Relaxed structures: Al0.125Ga0.875N/In0.25Ga0.75N on GaN(0001)

Each layer is strained to the substrate's lattice, and an alloy is one quasirandom cell.

A superlattice of the two layers (Al4Ga38In6N48), relaxed in r2SCAN:
96
Lattice="6.364 0 0 -3.182 5.5114 0 0 0 31.6737" pbc="T T T"
N 1.553 0.917 0.627
N 4.795 0.917 0.621
N 3.174 3.669 0.564
N -0.007 3.626 0.788
Ga 3.175 1.829 1.241
Al -0.008 1.809 1.275
Ga -1.615 4.584 1.297
Ga 1.601 4.585 1.296
N 3.178 1.83 3.192
N -0.005 1.852 3.174
N -1.573 4.564 3.241
N 1.564 4.564 3.241
Ga 1.583 0.913 3.84
Ga 4.773 0.912 3.841
Al -0.004 3.653 3.814
Ga 3.178 3.66 3.862
N -0.001 3.663 5.715
N 1.59 0.915 5.785
N 4.771 0.915 5.786
N 3.181 3.665 5.802
Ga -0.001 1.84 6.414
Ga 3.181 1.828 6.436
Ga -1.58 4.583 6.413
Ga 1.578 4.583 6.413
N 0.002 1.84 8.359
N 3.184 1.832 8.384
N -1.582 4.594 8.366
N 1.586 4.593 8.366
Ga 1.586 0.919 9.019
Ga 4.782 0.919 9.019
Ga 0.002 3.67 9.021
Ga 3.184 3.679 9
N 3.186 3.686 10.943
N 1.554 0.944 10.977
N 4.819 0.944 10.976
N 0.005 3.637 10.972
Al 0.004 1.847 11.608
Ga 3.187 1.847 11.574
Ga -1.586 4.596 11.596
Ga 1.596 4.596 11.596
N 0.006 1.891 13.516
N 3.191 1.858 13.511
N -1.556 4.579 13.544
N 1.571 4.58 13.544
Ga 1.611 0.928 14.145
Ga 4.768 0.927 14.152
Al 0.008 3.697 14.152
Ga 3.19 3.682 14.185
N 0.011 3.795 16.033
N 1.698 0.887 16.072
N 4.687 0.887 16.085
N 3.19 3.677 16.149
Ga 3.188 1.836 16.813
In 0.015 1.855 16.814
Ga -1.575 4.618 16.76
Ga 1.594 4.614 16.771
N -1.654 4.662 18.707
N 1.674 4.654 18.73
N 3.183 1.835 18.811
N 0.021 1.761 18.905
Ga 3.204 3.702 19.409
Ga 1.593 0.902 19.511
Ga 4.789 0.921 19.476
In -0.002 3.717 19.583
N 4.869 0.964 21.411
N 3.292 3.74 21.354
N 1.512 0.858 21.491
N -0.078 3.628 21.695
Ga -0.002 1.806 22.24
In 3.192 1.856 22.234
Ga -1.617 4.596 22.246
In 1.649 4.604 22.305
N -1.626 4.586 24.237
N -0.014 1.818 24.255
N 3.175 1.847 24.366
N 1.598 4.586 24.421
Ga 1.584 0.9 24.932
Ga -0.031 3.673 24.925
Ga 4.758 0.922 24.981
Ga 3.19 3.67 25.018
N 1.673 0.862 26.871
N 4.67 0.877 26.905
N -0.023 3.773 26.885
N 3.178 3.662 26.973
In -0.002 1.827 27.646
Ga 3.166 1.819 27.62
Ga -1.604 4.605 27.599
Ga 1.579 4.602 27.576
N 1.668 4.649 29.535
N -1.69 4.652 29.548
N 3.168 1.825 29.62
N -0.009 1.734 29.738
Ga 1.587 0.902 30.33
Ga 4.756 0.9 30.32
Ga 3.169 3.681 30.253
In -0.009 3.71 30.356

A superlattice of the two layers (Al3Ga38In7N48), relaxed in r2SCAN:
96
Lattice="6.364 0 0 -3.182 5.5114 0 0 0 31.6737" pbc="T T T"
N -0.016 1.847 0.61
N -1.586 4.558 0.622
N 3.172 1.827 0.742
N 1.552 4.559 0.799
Ga 1.562 0.895 1.292
Ga 4.775 0.914 1.338
Al -0.03 3.647 1.272
Ga 3.184 3.665 1.352
N 1.571 0.901 3.24
N -0.028 3.652 3.173
N 4.763 0.91 3.27
N 3.175 3.662 3.282
Ga -0.012 1.833 3.882
Ga 3.164 1.819 3.892
Ga -1.592 4.578 3.889
Ga 1.561 4.573 3.869
N -0.007 1.831 5.82
N 3.17 1.823 5.837
N -1.593 4.585 5.83
N 1.573 4.581 5.819
Ga 1.576 0.91 6.474
Ga 4.769 0.907 6.466
Ga -0.008 3.661 6.475
Ga 3.171 3.668 6.456
N 1.547 0.932 8.422
N 4.808 0.931 8.416
N -0.005 3.628 8.416
N 3.176 3.674 8.396
Al -0.005 1.836 9.036
Ga 3.179 1.832 9.02
Ga -1.592 4.586 9.04
Ga 1.583 4.587 9.04
N -0.002 1.88 10.927
N 3.184 1.839 10.952
N -1.556 4.571 10.984
N 1.556 4.573 10.985
Ga 1.589 0.925 11.575
Ga 4.776 0.924 11.585
Al 0.001 3.668 11.587
Ga 3.182 3.672 11.597
N 1.602 0.93 13.51
N 4.772 0.929 13.525
N 0.006 3.676 13.481
N 3.186 3.67 13.533
Ga 0.01 1.837 14.145
Ga -1.586 4.606 14.138
Ga 3.182 1.838 14.188
Ga 1.597 4.601 14.152
N 0.02 1.753 16.065
N 1.676 4.646 16.086
N -1.654 4.658 16.061
N 3.182 1.838 16.156
Ga 3.206 3.702 16.749
Ga 1.575 0.913 16.794
Ga 4.806 0.93 16.757
In -0.003 3.676 16.865
N 4.895 0.99 18.686
N 3.301 3.748 18.673
N 1.508 0.877 18.771
N -0.068 3.638 18.976
Ga 0.01 1.825 19.541
In 3.202 1.856 19.51
Ga -1.604 4.613 19.526
In 1.654 4.628 19.577
N -0.002 1.832 21.54
N -1.61 4.602 21.509
N 3.19 1.859 21.638
N 1.612 4.602 21.69
Ga 1.6 0.915 22.201
Ga -0.016 3.69 22.193
Ga 4.769 0.934 22.258
Ga 3.203 3.684 22.284
N 1.69 0.874 24.13
N -0.006 3.789 24.141
N 4.684 0.889 24.179
N 3.192 3.673 24.236
Ga -1.586 4.617 24.849
Ga 1.591 4.61 24.842
In 0.018 1.846 24.893
Ga 3.177 1.83 24.885
N 1.673 4.646 26.797
N -1.662 4.659 26.785
N 3.175 1.829 26.88
N 0.018 1.75 26.978
Ga 4.782 0.912 27.537
Ga 3.199 3.695 27.481
Ga 1.589 0.895 27.584
In -0.006 3.71 27.637
N 3.29 3.731 29.424
N 4.866 0.955 29.466
N 1.509 0.846 29.554
N -0.081 3.62 29.74
Ga -0.005 1.801 30.285
In 3.189 1.843 30.29
Ga -1.613 4.586 30.307
In 1.641 4.597 30.358
